Relaxed structures from a DFT study of these cases:
- a Se vacancy with added 2 H near the interface of amorphous HfO2 on monolayer WSe2
- a Se vacancy near the interface of amorphous HfO2 on monolayer WSe2

They can include metastable forms and reference structures, such as a clean host or a free molecule. Learned potentials proposed many of the starting structures, and made any amorphous part.

A periodic cell (H10Hf50O104Se31W16, charge -3, net moment 1 μB), relaxed in r2SCAN+rVV10:
211
Lattice="13.1978 0 0 0 11.4296 0 0 0 20.1295" pbc="T T T"
Se 5.22 0.655 1.338
Se 6.936 3.545 1.38
Se 6.951 9.206 1.427
Se 1.822 0.626 1.514
Se 8.521 0.641 1.52
Se 0.26 3.519 1.538
Se 10.248 3.502 1.508
Se 5.186 6.349 1.493
Se 8.562 6.39 1.497
Se 11.822 0.651 1.593
Se 3.553 3.397 1.56
Se 1.927 6.365 1.573
Se 11.864 6.366 1.566
Se 0.28 9.221 1.579
Se 10.219 9.245 1.559
Se 3.546 9.301 1.577
W 5.428 2.478 3.053
W 8.525 2.634 3.119
W 6.883 5.386 3.113
W 5.308 8.307 3.111
W 6.735 11.036 3.068
W 3.57 11.329 3.12
W 1.82 2.472 3.206
W 11.833 2.571 3.236
W 0.287 5.399 3.24
W 3.575 5.362 3.166
W 10.2 5.397 3.182
W 1.942 8.276 3.228
W 8.528 8.301 3.174
W 11.836 8.263 3.239
W 10.156 11.135 3.22
W 0.274 11.117 3.261
H 5.241 0.687 3.926
Se 3.655 3.339 4.707
Se 8.353 0.67 4.76
Se 6.911 3.48 4.811
Se 5.239 6.376 4.75
Se 8.506 6.361 4.801
Se 3.674 9.353 4.78
Se 1.98 0.634 4.925
Se 11.79 0.66 4.909
Se 0.27 3.509 4.921
Se 10.144 3.508 4.855
Se 1.974 6.345 4.871
Se 11.813 6.35 4.894
Se 0.301 9.199 4.913
Se 10.154 9.232 4.884
Se 6.846 9.266 4.859
H 4.767 3.377 6.472
H 3.004 5.975 6.94
H 5.927 6.658 6.956
H 8.53 7.166 7.246
O 5.303 3.42 7.292
H 0.427 0.372 7.459
O 3.546 6.167 7.725
O 0.163 10.909 7.736
O 1.046 2.11 7.769
O 11.056 2.539 7.815
O 6.197 6.35 7.84
O 8.468 7.777 7.998
Hf 6.094 1.62 8.219
O 2.849 9.419 8.227
O 4.126 0.959 8.369
O 8.095 1.36 8.487
O 13.168 5.07 8.522
Hf 12.779 3.186 8.583
O 1.065 7.714 8.55
Hf 5.025 4.843 8.777
O 6.158 10.997 8.758
O 11.981 8.68 8.942
Hf 2.47 1.909 9.098
O 10.744 6.409 9.053
Hf 2.992 7.551 9.134
Hf 0.694 9.699 9.112
O 3.229 3.82 9.152
Hf 10.02 2.024 9.335
Hf 10.065 8.273 9.329
Hf 4.16 10.483 9.271
Hf 6.873 7.558 9.443
O 5.027 8.514 9.364
O 5.967 3.186 9.608
O 8.858 3.749 9.613
Hf 12.79 6.716 9.581
O 9.92 11.214 9.72
O 2.147 11.419 9.826
O 8.18 9.208 9.903
Hf 7.853 11.241 9.893
O 11.853 1.33 10.21
O 0.913 2.938 10.223
O 6.502 5.678 10.167
O 4.062 6.027 10.238
O 11.376 3.646 10.323
Hf 9.985 5.192 10.613
O 1.657 6.266 10.61
O 2.278 9.053 10.651
O 8.877 7.038 10.761
O 13.088 10.575 10.94
Hf 7.402 3.251 11.016
Hf 2.429 4.389 10.99
O 8.49 1.438 11.144
O 3.251 2.155 11.131
O 13.158 8.033 11.226
O 10.548 8.995 11.251
O 4.364 10.776 11.333
Hf 11.202 11.132 11.323
O 11.634 6.064 11.425
O 6.445 7.894 11.601
O 7.098 10.518 11.701
Hf 12.694 2.664 11.773
Hf 1.726 10.976 11.842
Hf 5.295 6.099 11.899
O 8.931 4.321 12.128
Hf 8.495 8.758 12.088
Hf 1.76 7.745 12.161
O 6.33 1.907 12.291
Hf 4.425 1.289 12.425
O 0.934 4.239 12.373
O 6.43 4.469 12.443
O 3.836 4.682 12.383
O 3.87 7.815 12.461
O 0.79 1.236 12.642
O 11.27 1.3 12.642
Hf 5.333 9.393 12.613
Hf 11.737 7.662 12.68
O 9.401 10.658 12.902
Hf 7.684 0.519 13.157
O 1.407 9.482 13.181
O 2.987 0.157 13.346
O 11.821 3.725 13.312
O 9.783 8.067 13.547
O 0.465 7.092 13.613
O 5.633 11.305 13.642
O 7.211 8.965 13.735
O 11.972 9.499 13.742
O 8.594 2.256 13.818
Hf 7.866 4.235 13.922
O 3.71 2.474 13.989
Hf 0.071 5.043 14.111
O 8.008 6.234 14.107
O 5.28 6.301 14.06
Hf 10.58 2.41 14.212
O 11.466 6.193 14.167
Hf 4.263 4.365 14.431
Hf 1.888 1.514 14.464
O 2.676 5.63 14.534
O 4.857 9.005 14.623
O 0.695 3.099 14.804
Hf 10.275 9.983 14.808
O 6.228 3.853 15.029
O 7.708 0.012 15.145
O 10.513 0.585 15.113
O 9.622 4.27 15.138
Hf 6.673 7.562 15.115
Hf 0.377 9.331 15.13
Hf 9.778 6.485 15.182
Hf 3.544 7.308 15.231
O 1.196 11.25 15.433
Hf 5.631 10.751 15.597
O 2.216 8.683 15.756
O 10.194 8.311 16.009
O 11.497 2.613 16.08
O 13.182 5.138 16.115
O 11.96 10.17 16.188
O 5.215 7.114 16.407
O 2.279 2.086 16.471
O 4.202 3.998 16.523
O 7.965 6.836 16.466
O 13.141 7.845 16.62
O 6.688 9.365 16.609
O 6.049 1.145 16.691
O 3.995 11.099 16.791
O 8.104 2.876 16.858
Hf 0.242 3.198 16.883
Hf 8.241 0.794 17.019
Hf 6.165 3.381 17.046
O 2.969 6.546 17.016
O 9.567 10.653 16.967
Hf 11.41 0.579 17.052
O 10.225 5.832 17.105
Hf 10.094 3.734 17.251
Hf 1.939 0.127 17.395
O 0.068 1.173 17.579
Hf 12.412 6.148 17.814
Hf 1.726 7.969 17.798
O 9.95 1.669 17.918
Hf 10.631 8.993 17.883
O 6.443 5.121 18.014
Hf 3.185 3.12 18.108
O 11.908 4.112 18.122
Hf 4.717 6.434 18.219
O 1.393 9.91 18.234
O 1.386 3.758 18.364
Hf 8.122 6.403 18.362
Hf 5.042 0.521 18.494
O 7.28 0.031 18.59
O 5.197 2.607 18.641
O 8.817 8.384 18.624
Hf 6.986 9.41 18.633
O 3.08 1.13 18.779
O 0.815 6.586 18.832
O 11.396 7.523 18.825
O 11.471 10.684 18.763
O 8.992 4.561 18.901
O 6.426 7.459 18.887
O 3.6 8.023 18.909
O 3.591 4.964 19.121
O 5.16 10.047 19.072
H 4.066 8.859 19.18
H 2.691 5.287 19.327
H 12.269 10.646 19.308
H 8.521 3.997 19.537

A periodic cell (H10Hf50O104Se31W16, charge -2), relaxed in r2SCAN+rVV10:
211
Lattice="13.1978 0 0 0 11.4296 0 0 0 20.1295" pbc="T T T"
Se 8.636 0.634 1.481
Se 5.218 0.678 1.496
Se 6.943 3.471 1.462
Se 5.198 6.312 1.508
Se 8.569 6.371 1.495
Se 3.523 9.186 1.536
Se 6.913 9.24 1.512
Se 1.919 0.621 1.604
Se 11.878 0.636 1.619
Se 0.296 3.48 1.597
Se 3.517 3.46 1.554
Se 10.26 3.482 1.55
Se 1.916 6.348 1.604
Se 11.879 6.35 1.575
Se 0.292 9.216 1.602
Se 10.239 9.231 1.575
W 6.908 5.378 3.131
W 5.199 8.251 3.133
W 6.929 11.209 3.104
W 8.587 2.506 3.161
W 5.224 2.573 3.185
W 3.579 5.363 3.209
W 10.208 5.402 3.198
W 8.555 8.268 3.172
W 3.647 11.039 3.166
W 10.19 11.133 3.246
W 1.94 2.529 3.273
W 11.854 2.54 3.269
W 0.281 5.382 3.265
W 11.853 8.245 3.255
W 1.948 8.261 3.26
W 0.309 11.104 3.293
H 5.233 11.266 4.051
H 5.149 1.496 4.478
Se 6.933 3.475 4.79
Se 5.27 6.353 4.783
Se 8.517 6.354 4.819
Se 6.864 9.283 4.774
Se 2.07 0.595 4.904
Se 11.836 0.636 4.944
Se 8.46 0.66 4.889
Se 0.289 3.488 4.945
Se 3.605 3.475 4.896
Se 10.163 3.504 4.871
Se 1.951 6.337 4.899
Se 11.818 6.338 4.921
Se 0.299 9.191 4.941
Se 3.655 9.209 4.895
Se 10.166 9.205 4.891
H 3 5.865 6.984
H 5.908 6.683 7.005
O 5.501 3.452 7.294
H 8.523 7.116 7.276
H 0.437 0.347 7.469
O 3.581 6.117 7.72
O 0.182 10.872 7.716
O 1.014 2.081 7.759
O 11.01 2.547 7.811
O 6.192 6.35 7.874
O 8.46 7.749 8.008
Hf 6.027 1.772 8.143
O 2.878 9.393 8.201
O 4.1 0.972 8.271
O 8.023 1.392 8.499
O 13.148 5.033 8.528
O 1.089 7.681 8.545
Hf 12.751 3.146 8.591
Hf 5.046 4.752 8.71
O 11.989 8.657 8.922
O 6.092 11.161 8.97
Hf 2.461 1.896 9.069
O 3.244 3.796 9.139
O 10.741 6.395 9.06
Hf 3.031 7.532 9.119
Hf 0.712 9.668 9.101
Hf 9.988 2.049 9.343
Hf 10.071 8.26 9.32
Hf 4.131 10.492 9.289
O 5.066 8.541 9.359
Hf 6.887 7.503 9.474
O 8.82 3.768 9.629
Hf 12.799 6.695 9.57
O 5.864 2.933 9.742
O 9.924 11.251 9.704
O 2.16 11.403 9.792
O 8.179 9.214 9.882
Hf 7.863 11.243 9.906
O 11.878 1.344 10.165
O 0.917 2.938 10.214
O 6.528 5.529 10.168
O 4.1 6.043 10.228
O 11.339 3.632 10.333
Hf 9.98 5.191 10.633
O 1.67 6.247 10.607
O 2.303 9.039 10.625
O 8.858 7.036 10.75
O 13.117 10.576 10.916
Hf 7.371 3.317 11.048
Hf 2.429 4.377 10.98
O 8.415 1.453 11.125
O 3.237 2.097 11.117
O 13.166 8.027 11.206
O 10.55 9.002 11.232
Hf 11.237 11.141 11.283
O 11.639 6.057 11.424
O 4.312 10.768 11.364
O 6.445 7.855 11.598
O 7.09 10.51 11.704
Hf 12.707 2.664 11.769
Hf 1.763 10.983 11.836
Hf 5.283 6.076 11.898
Hf 1.768 7.744 12.144
Hf 8.499 8.764 12.086
O 8.927 4.329 12.158
O 6.323 1.925 12.343
O 0.942 4.225 12.372
O 3.833 4.656 12.377
Hf 4.417 1.297 12.452
O 6.419 4.473 12.501
O 3.87 7.806 12.469
O 0.787 1.227 12.639
O 11.257 1.304 12.599
Hf 5.329 9.381 12.612
Hf 11.749 7.658 12.672
O 9.389 10.655 12.9
Hf 7.667 0.519 13.168
O 1.417 9.486 13.161
O 11.827 3.721 13.307
O 2.982 0.162 13.376
O 9.79 8.058 13.53
O 0.475 7.089 13.598
O 5.625 11.292 13.641
O 7.212 8.95 13.731
O 11.982 9.491 13.735
O 8.61 2.243 13.828
O 3.694 2.477 14.003
Hf 7.872 4.215 13.964
Hf 0.078 5.041 14.112
O 8.008 6.22 14.13
O 5.268 6.297 14.065
Hf 10.593 2.401 14.205
O 11.473 6.195 14.168
Hf 4.264 4.363 14.437
Hf 1.872 1.51 14.473
O 2.672 5.618 14.533
O 4.862 8.999 14.625
O 0.679 3.094 14.811
Hf 10.286 9.976 14.79
O 10.564 0.568 15.081
O 6.225 3.852 15.059
Hf 6.667 7.55 15.11
Hf 0.38 9.328 15.126
O 7.683 0.026 15.159
O 9.632 4.263 15.151
Hf 9.783 6.483 15.184
Hf 3.538 7.304 15.226
O 1.185 11.246 15.445
Hf 5.617 10.751 15.604
O 2.221 8.691 15.754
O 10.179 8.313 16.004
O 11.487 2.607 16.088
O 13.177 5.135 16.117
O 11.959 10.15 16.196
O 5.209 7.114 16.407
O 2.268 2.083 16.479
O 4.196 4.001 16.534
O 7.957 6.852 16.477
O 13.153 7.832 16.608
O 6.032 1.147 16.713
O 6.659 9.385 16.651
O 3.989 11.095 16.816
O 8.092 2.876 16.874
Hf 0.225 3.199 16.89
Hf 11.402 0.573 17.041
Hf 8.222 0.792 17.042
O 2.959 6.541 17.011
O 9.561 10.667 16.95
Hf 6.155 3.378 17.069
O 10.216 5.836 17.111
Hf 10.088 3.733 17.258
Hf 1.917 0.127 17.408
O 0.056 1.168 17.588
Hf 12.408 6.155 17.81
Hf 1.721 7.971 17.792
O 9.942 1.663 17.918
Hf 10.604 9.001 17.88
O 6.436 5.123 18.031
Hf 3.168 3.12 18.105
O 11.899 4.118 18.127
Hf 4.706 6.428 18.21
O 1.379 9.907 18.251
O 1.371 3.751 18.378
Hf 8.11 6.41 18.365
Hf 5.019 0.525 18.497
O 7.267 0.035 18.622
O 8.797 8.4 18.649
O 5.177 2.605 18.668
Hf 6.957 9.412 18.668
O 3.062 1.131 18.794
O 0.814 6.588 18.835
O 11.396 7.54 18.816
O 11.459 10.683 18.766
O 8.987 4.568 18.914
O 6.408 7.458 18.908
O 3.609 8.037 18.885
O 3.562 4.973 19.125
H 4.08 8.878 19.141
O 5.14 10.073 19.145
H 12.293 10.612 19.249
H 2.651 5.299 19.276
H 8.517 4.004 19.549

A periodic cell (H10Hf50O104Se31W16, charge -2), relaxed in r2SCAN+rVV10:
211
Lattice="13.1978 0 0 0 11.4296 0 0 0 20.1295" pbc="T T T"
Se 5.239 0.623 1.375
Se 6.944 3.506 1.421
Se 6.969 9.177 1.447
Se 1.84 0.595 1.52
Se 8.554 0.613 1.536
Se 0.276 3.483 1.549
Se 10.258 3.471 1.527
Se 5.214 6.322 1.512
Se 8.575 6.358 1.522
Se 11.832 0.612 1.607
Se 3.583 3.367 1.58
Se 1.946 6.325 1.581
Se 11.882 6.329 1.587
Se 0.297 9.181 1.593
Se 10.234 9.21 1.577
Se 3.566 9.258 1.583
W 5.44 2.433 3.097
W 8.545 2.593 3.148
W 6.905 5.356 3.14
W 5.317 8.279 3.13
W 6.784 11.024 3.09
W 3.578 11.271 3.134
W 1.84 2.438 3.215
W 11.848 2.536 3.248
W 3.597 5.34 3.179
W 10.216 5.366 3.203
W 1.962 8.234 3.237
W 8.548 8.269 3.198
W 10.169 11.097 3.247
W 0.307 5.363 3.253
W 11.853 8.228 3.256
W 0.295 11.083 3.269
H 5.278 0.347 3.983
Se 3.665 3.308 4.717
Se 8.378 0.648 4.798
Se 8.527 6.327 4.827
Se 5.259 6.35 4.773
Se 3.678 9.31 4.799
Se 1.996 0.601 4.934
Se 11.813 0.624 4.92
Se 6.932 3.435 4.853
Se 0.287 3.472 4.929
Se 10.169 3.475 4.874
Se 1.99 6.308 4.886
Se 11.836 6.315 4.911
Se 0.322 9.166 4.922
Se 6.864 9.239 4.868
Se 10.177 9.193 4.91
H 4.659 3.47 6.454
H 3.023 5.911 6.959
H 5.936 6.579 7.001
H 8.489 7.123 7.25
O 5.242 3.458 7.257
H 0.419 0.364 7.436
O 3.568 6.13 7.735
O 0.147 10.917 7.748
O 1.047 2.143 7.774
O 11.056 2.509 7.838
O 6.204 6.276 7.889
Hf 6.078 1.68 8.044
O 8.421 7.745 7.993
O 2.837 9.441 8.21
O 4.101 0.998 8.272
O 8.048 1.36 8.457
O 13.161 5.069 8.544
Hf 12.767 3.191 8.598
O 1.072 7.703 8.565
Hf 5.006 4.808 8.831
O 11.97 8.676 8.921
O 6.097 11.21 8.918
O 10.722 6.421 9.032
Hf 2.47 1.92 9.089
Hf 3.022 7.58 9.096
Hf 0.686 9.695 9.109
O 3.221 3.85 9.228
Hf 10.038 8.287 9.288
O 5.083 8.617 9.288
Hf 4.125 10.521 9.275
Hf 9.999 2.026 9.355
Hf 6.856 7.503 9.461
O 5.951 2.977 9.556
O 8.831 3.748 9.598
Hf 12.763 6.73 9.565
O 9.919 11.19 9.72
O 2.149 0.006 9.81
O 8.136 9.207 9.856
Hf 7.874 11.239 9.896
O 0.87 2.9 10.247
O 6.545 5.471 10.222
O 4.227 6.219 10.175
O 11.782 1.319 10.298
O 11.34 3.639 10.329
Hf 9.958 5.197 10.585
O 1.74 6.25 10.626
O 2.284 9.062 10.639
O 8.817 7.034 10.707
O 13.088 10.574 10.937
Hf 7.354 3.331 11.013
O 8.447 1.458 11.089
O 3.227 2.126 11.134
Hf 2.332 4.343 11.05
O 13.16 8.012 11.206
O 10.519 8.971 11.217
O 4.328 10.779 11.346
O 11.6 6.07 11.402
Hf 11.192 11.089 11.366
O 6.418 7.862 11.572
O 7.09 10.507 11.686
Hf 12.64 2.63 11.812
Hf 1.73 10.991 11.84
Hf 5.285 6.088 11.929
O 8.87 4.369 12.106
Hf 1.762 7.743 12.147
Hf 8.471 8.734 12.069
O 6.306 1.878 12.21
Hf 4.409 1.282 12.438
O 0.863 4.223 12.402
O 3.785 4.727 12.354
O 6.345 4.413 12.522
O 3.858 7.827 12.476
Hf 5.31 9.382 12.621
O 0.785 1.239 12.654
Hf 11.722 7.655 12.669
O 11.276 1.232 12.75
O 9.386 10.66 12.877
Hf 7.661 0.517 13.133
O 1.379 9.493 13.171
O 11.775 3.708 13.335
O 2.972 0.156 13.368
O 9.759 8.037 13.497
O 0.459 7.076 13.599
O 5.629 11.308 13.643
O 7.17 8.932 13.703
O 11.921 9.525 13.678
O 8.556 2.262 13.768
Hf 7.859 4.239 13.938
O 3.698 2.492 13.974
Hf 0.028 5.045 14.146
O 7.989 6.237 14.099
O 5.263 6.31 14.069
O 11.452 6.192 14.156
Hf 10.535 2.405 14.256
Hf 4.295 4.36 14.442
Hf 1.885 1.526 14.478
O 2.698 5.6 14.573
O 4.824 9.007 14.639
O 0.685 3.111 14.827
Hf 10.23 10.038 14.805
O 6.251 3.869 15.071
O 9.611 4.256 15.128
Hf 6.666 7.559 15.137
Hf 0.343 9.389 15.085
O 7.73 11.36 15.112
Hf 9.762 6.487 15.169
O 10.263 0.649 15.267
Hf 3.52 7.29 15.264
O 1.216 11.241 15.441
Hf 5.642 10.733 15.6
O 2.09 8.598 15.761
O 10.167 8.341 15.94
O 11.935 10.293 16.047
O 11.506 2.601 16.094
O 13.169 5.174 16.152
O 5.207 7.093 16.419
O 2.29 2.082 16.474
O 4.227 3.97 16.52
O 7.972 6.802 16.459
O 6.715 9.336 16.592
O 6.083 1.122 16.664
O 8.138 2.852 16.849
O 12.924 7.995 16.78
O 4.009 11.079 16.802
Hf 0.254 3.201 16.902
Hf 8.303 0.771 16.962
Hf 11.409 0.577 17.132
Hf 6.204 3.39 17.079
O 10.257 5.818 17.07
O 2.96 6.566 17.061
O 9.614 10.6 17.105
Hf 10.101 3.722 17.268
Hf 1.968 0.138 17.411
O 0.088 1.182 17.593
Hf 1.696 7.992 17.824
Hf 10.794 8.905 17.807
Hf 12.387 6.107 17.902
O 9.967 1.674 17.98
O 6.45 5.129 18.039
Hf 3.218 3.12 18.114
O 11.913 4.08 18.162
Hf 4.737 6.469 18.255
O 1.398 9.935 18.274
O 1.419 3.776 18.359
Hf 8.157 6.421 18.37
Hf 5.09 0.504 18.484
O 7.321 0.042 18.554
O 5.232 2.59 18.648
O 8.882 8.359 18.571
Hf 7.088 9.425 18.612
O 11.672 10.568 18.714
O 3.116 1.129 18.781
O 9.014 4.565 18.904
O 0.813 6.606 18.861
O 11.3 7.411 18.912
O 6.465 7.482 18.886
O 3.597 8.073 18.896
O 3.636 4.961 19.13
O 5.238 10.042 19.065
H 12.556 10.485 19.107
H 4.082 8.901 19.163
H 2.735 5.277 19.343
H 8.561 4.007 19.557

A periodic cell (H10Hf50O104Se31W16, charge -2), relaxed in r2SCAN+rVV10:
211
Lattice="13.1978 0 0 0 11.4296 0 0 0 20.1295" pbc="T T T"
Se 5.211 0.634 1.386
Se 6.918 3.515 1.428
Se 1.815 0.605 1.532
Se 8.527 0.621 1.544
Se 10.235 3.479 1.532
Se 5.186 6.327 1.525
Se 8.548 6.367 1.525
Se 6.935 9.185 1.458
Se 11.81 0.621 1.621
Se 3.557 3.378 1.592
Se 0.253 3.491 1.557
Se 1.921 6.333 1.589
Se 11.854 6.342 1.584
Se 0.272 9.193 1.6
Se 10.208 9.22 1.585
Se 3.537 9.263 1.592
W 5.413 2.444 3.107
W 6.88 5.365 3.147
W 5.287 8.285 3.141
W 6.755 11.033 3.1
W 3.552 11.276 3.144
W 1.817 2.448 3.227
W 8.522 2.603 3.152
W 3.57 5.347 3.192
W 10.191 5.376 3.205
W 1.934 8.242 3.246
W 8.521 8.278 3.203
W 11.824 2.548 3.257
W 0.279 5.373 3.257
W 11.827 8.237 3.261
W 0.271 11.09 3.281
W 10.143 11.106 3.256
H 5.25 0.363 3.993
Se 3.641 3.317 4.734
Se 8.351 0.659 4.806
Se 8.504 6.337 4.832
Se 5.235 6.357 4.784
Se 3.65 9.316 4.81
Se 1.972 0.609 4.943
Se 11.787 0.634 4.93
Se 6.913 3.444 4.856
Se 0.262 3.484 4.938
Se 10.144 3.487 4.879
Se 1.961 6.316 4.897
Se 11.808 6.325 4.915
Se 0.294 9.172 4.931
Se 6.837 9.247 4.876
Se 10.15 9.201 4.915
H 4.666 3.476 6.464
H 3.04 5.902 6.965
H 5.953 6.609 7.008
O 5.261 3.468 7.256
H 8.52 7.129 7.263
H 0.453 0.361 7.437
O 3.595 6.134 7.73
O 0.178 10.91 7.737
O 1.07 2.13 7.764
O 11.055 2.549 7.811
O 6.227 6.3 7.892
Hf 6.099 1.694 8.047
O 8.457 7.752 8.005
O 2.872 9.441 8.203
O 4.127 1.001 8.265
O 8.067 1.379 8.454
O 13.18 5.053 8.549
Hf 12.785 3.17 8.585
O 1.1 7.701 8.553
Hf 5.035 4.822 8.829
O 12 8.678 8.921
O 6.121 11.224 8.927
O 10.754 6.419 9.045
Hf 2.495 1.922 9.084
Hf 3.047 7.583 9.092
Hf 0.715 9.692 9.102
O 3.254 3.85 9.214
Hf 10.019 2.053 9.336
Hf 10.075 8.284 9.302
O 5.115 8.622 9.298
Hf 4.148 10.526 9.277
Hf 6.89 7.52 9.47
O 5.979 2.993 9.559
O 8.851 3.772 9.603
Hf 12.801 6.721 9.565
O 9.942 11.227 9.697
O 2.179 0.006 9.805
O 8.177 9.224 9.867
Hf 7.897 11.257 9.899
O 11.863 1.336 10.196
O 0.912 2.916 10.23
O 6.571 5.499 10.219
O 4.236 6.212 10.181
O 11.355 3.639 10.327
Hf 9.989 5.205 10.605
O 1.752 6.249 10.613
O 2.318 9.056 10.628
O 8.863 7.051 10.73
O 13.12 10.576 10.923
Hf 7.382 3.344 11.02
Hf 2.372 4.352 11.035
O 8.46 1.474 11.086
O 3.26 2.132 11.126
O 13.191 8.018 11.201
O 10.56 8.998 11.225
O 4.345 10.787 11.349
Hf 11.234 11.129 11.303
O 11.641 6.068 11.411
O 6.455 7.877 11.582
O 7.11 10.524 11.688
Hf 12.68 2.646 11.777
Hf 1.762 10.982 11.844
Hf 5.314 6.102 11.929
O 8.902 4.368 12.122
Hf 1.796 7.743 12.144
Hf 8.512 8.768 12.08
O 6.331 1.902 12.236
O 3.825 4.725 12.348
Hf 4.43 1.297 12.446
O 0.905 4.214 12.392
O 6.387 4.44 12.519
O 3.893 7.831 12.48
O 0.797 1.23 12.637
O 11.268 1.288 12.631
Hf 5.345 9.399 12.615
Hf 11.763 7.661 12.669
O 9.404 10.665 12.885
Hf 7.685 0.53 13.15
O 1.423 9.481 13.164
O 11.798 3.723 13.304
O 2.993 0.165 13.37
O 9.8 8.071 13.525
O 0.487 7.064 13.578
O 5.644 11.316 13.638
O 7.22 8.96 13.716
O 11.992 9.495 13.73
O 8.604 2.267 13.785
O 3.703 2.501 13.977
Hf 7.88 4.241 13.952
Hf 0.049 5.041 14.123
O 8.017 6.243 14.12
O 5.296 6.318 14.071
Hf 10.583 2.405 14.219
O 11.471 6.202 14.161
Hf 4.296 4.372 14.435
Hf 1.882 1.522 14.473
O 2.713 5.624 14.539
O 4.877 9.019 14.627
O 0.668 3.089 14.808
Hf 10.294 9.984 14.797
O 7.706 0.038 15.139
O 10.528 0.58 15.104
O 6.253 3.863 15.064
O 9.632 4.266 15.143
Hf 6.686 7.581 15.132
Hf 0.39 9.34 15.132
Hf 9.786 6.49 15.189
Hf 3.558 7.314 15.235
O 1.196 11.256 15.437
Hf 5.635 10.765 15.604
O 2.226 8.688 15.75
O 10.188 8.318 16.002
O 11.492 2.612 16.09
O 13.181 5.139 16.119
O 11.964 10.167 16.182
O 5.225 7.126 16.417
O 2.281 2.093 16.47
O 4.217 3.998 16.522
O 7.972 6.839 16.48
O 13.152 7.843 16.612
O 6.697 9.384 16.618
O 6.054 1.149 16.708
O 4 11.107 16.799
O 8.113 2.876 16.87
Hf 0.239 3.199 16.894
Hf 8.243 0.793 17.034
O 2.976 6.55 17.018
O 9.57 10.658 16.957
Hf 11.412 0.576 17.053
Hf 6.176 3.385 17.074
O 10.24 5.832 17.1
Hf 10.1 3.736 17.264
Hf 1.939 0.133 17.402
O 0.069 1.174 17.583
Hf 12.417 6.153 17.82
Hf 1.73 7.972 17.798
O 9.954 1.664 17.926
Hf 10.621 8.995 17.884
O 6.445 5.127 18.035
Hf 3.188 3.126 18.108
O 11.914 4.114 18.132
Hf 4.716 6.439 18.226
O 1.394 9.912 18.231
O 1.391 3.762 18.368
Hf 8.116 6.41 18.378
Hf 5.039 0.525 18.505
O 7.283 0.034 18.608
O 8.813 8.391 18.637
O 5.196 2.608 18.66
Hf 6.98 9.416 18.651
O 3.078 1.137 18.785
O 0.819 6.594 18.838
O 11.397 7.529 18.823
O 11.469 10.68 18.762
O 9 4.572 18.913
O 6.422 7.464 18.902
O 3.601 8.025 18.915
O 3.597 4.963 19.131
O 5.155 10.053 19.089
H 4.065 8.862 19.188
H 2.697 5.286 19.34
H 12.265 10.637 19.308
H 8.547 4.008 19.56
